Relaxed structures: P63/mmc MnTe(10-10) on Pnma BaH2(001)

1 cell of MnTe(10-10) on 1 of BaH2(001), with [1-210] along [010]; the film is strained by +2.7% and +0.4% in the plane and −1.1% along its normal. The learned potential PET-MAD placed the film on the substrate, for up to three pairs of terminations. DFT then relaxed up to 6 Å on each side of the interface, with the rest of the substrate held and the rest of the film rigid, and the same atoms of each slab alone.

The interface (10 Ba, 20 H, 14 Mn and 14 Te atoms), relaxed in r2SCAN+rVV10:
58
Lattice="4.1273 0 0 0 6.7464 0 0 0 57.6" pbc="T T F"
H 1.046 6.551 7.132
Ba 3.101 5.079 7.355
H 3.098 2.511 7.557
H 1.034 4.31 8.716
Ba 1.034 1.731 9.01
H 3.092 6.496 9.616
H 3.093 3.169 10.658
Ba 1.033 5.122 11.181
H 1.031 0.974 11.524
H 3.095 5.764 12.604
Ba 3.095 1.619 12.948
H 1.032 3.572 13.481
H 1.032 0.199 14.542
Ba 3.095 4.992 15.075
H 3.095 2.391 15.42
H 1.032 4.355 16.517
Ba 1.032 1.754 16.861
H 3.095 6.548 17.394
H 3.095 3.174 18.456
Ba 1.032 5.127 18.989
H 1.032 0.982 19.333
H 3.092 5.785 20.464
Ba 3.099 1.644 20.787
H 1.05 3.548 21.133
H 1.004 0.285 22.533
Ba 3.046 4.977 22.886
H 3.073 2.337 23.368
H 0.983 4.002 23.681
Ba 1.014 1.884 24.77
Te 1.053 5.429 26.429
H 3.09 2.035 26.55
Mn 3.095 0.397 27.744
Mn 3.097 3.685 27.688
Te 1.034 2.054 28.942
Te 3.105 5.409 30.061
Mn 1.041 0.336 31.264
Mn 1.041 3.746 31.267
Te 3.105 2.038 32.429
Te 1.041 5.412 33.615
Mn 3.106 0.352 34.784
Mn 3.104 3.725 34.785
Te 1.041 2.038 35.953
Te 3.105 5.412 37.139
Mn 1.042 0.352 38.308
Mn 1.04 3.725 38.309
Te 3.105 2.038 39.477
Te 1.041 5.412 40.663
Mn 3.106 0.352 41.832
Mn 3.104 3.725 41.833
Te 1.041 2.038 43.002
Te 3.105 5.412 44.188
Mn 1.041 0.337 45.418
Mn 1.038 3.748 45.421
Te 3.105 2.038 46.543
Te 1.045 5.413 47.974
Mn 3.113 0.535 48.994
Mn 3.111 3.546 48.99
Te 1.05 2.042 50.37

The slab of Pnma BaH2(001) alone (10 Ba and 20 H atoms), relaxed in r2SCAN+rVV10:
30
Lattice="4.1273 0 0 0 6.7464 0 0 0 30.72" pbc="T T F"
H 1.046 6.551 6.506
Ba 3.101 5.079 6.729
H 3.098 2.511 6.931
H 1.034 4.31 8.09
Ba 1.034 1.731 8.384
H 3.092 6.496 8.99
H 3.093 3.169 10.032
Ba 1.033 5.122 10.555
H 1.031 0.974 10.898
H 3.095 5.764 11.978
Ba 3.095 1.619 12.322
H 1.032 3.572 12.855
H 1.032 0.199 13.916
Ba 3.095 4.992 14.449
H 3.095 2.391 14.794
H 1.032 4.355 15.891
Ba 1.032 1.754 16.235
H 3.095 6.548 16.768
H 3.095 3.174 17.83
Ba 1.032 5.127 18.363
H 1.032 0.982 18.707
H 3.095 5.752 19.813
Ba 3.095 1.627 20.123
H 1.031 3.564 20.69
H 1.03 0.233 21.679
Ba 3.094 5.014 22.316
H 3.094 2.416 22.589
H 1.03 4.228 23.793
Ba 1.03 1.653 23.918
H 3.094 0.162 24.222

The strained slab of P63/mmc MnTe(10-10) alone (14 Mn and 14 Te atoms), relaxed in r2SCAN+rVV10:
28
Lattice="4.1273 0 0 0 6.7464 0 0 0 38.4" pbc="T T F"
Te 1.045 5.41 7.339
Mn 3.109 0.132 8.659
Mn 3.108 3.943 8.66
Te 1.046 2.038 9.607
Te 3.109 5.412 11.056
Mn 1.045 0.395 12.107
Mn 1.045 3.684 12.107
Te 3.109 2.039 13.32
Te 1.046 5.413 14.506
Mn 3.11 0.353 15.675
Mn 3.108 3.726 15.676
Te 1.046 2.039 16.844
Te 3.109 5.413 18.03
Mn 1.047 0.353 19.199
Mn 1.044 3.726 19.2
Te 3.109 2.039 20.368
Te 1.046 5.413 21.554
Mn 3.11 0.353 22.723
Mn 3.108 3.726 22.724
Te 1.046 2.039 23.892
Te 3.109 5.413 25.078
Mn 1.045 0.338 26.308
Mn 1.042 3.749 26.311
Te 3.109 2.039 27.434
Te 1.049 5.414 28.865
Mn 3.118 0.536 29.885
Mn 3.115 3.547 29.881
Te 1.055 2.043 31.261
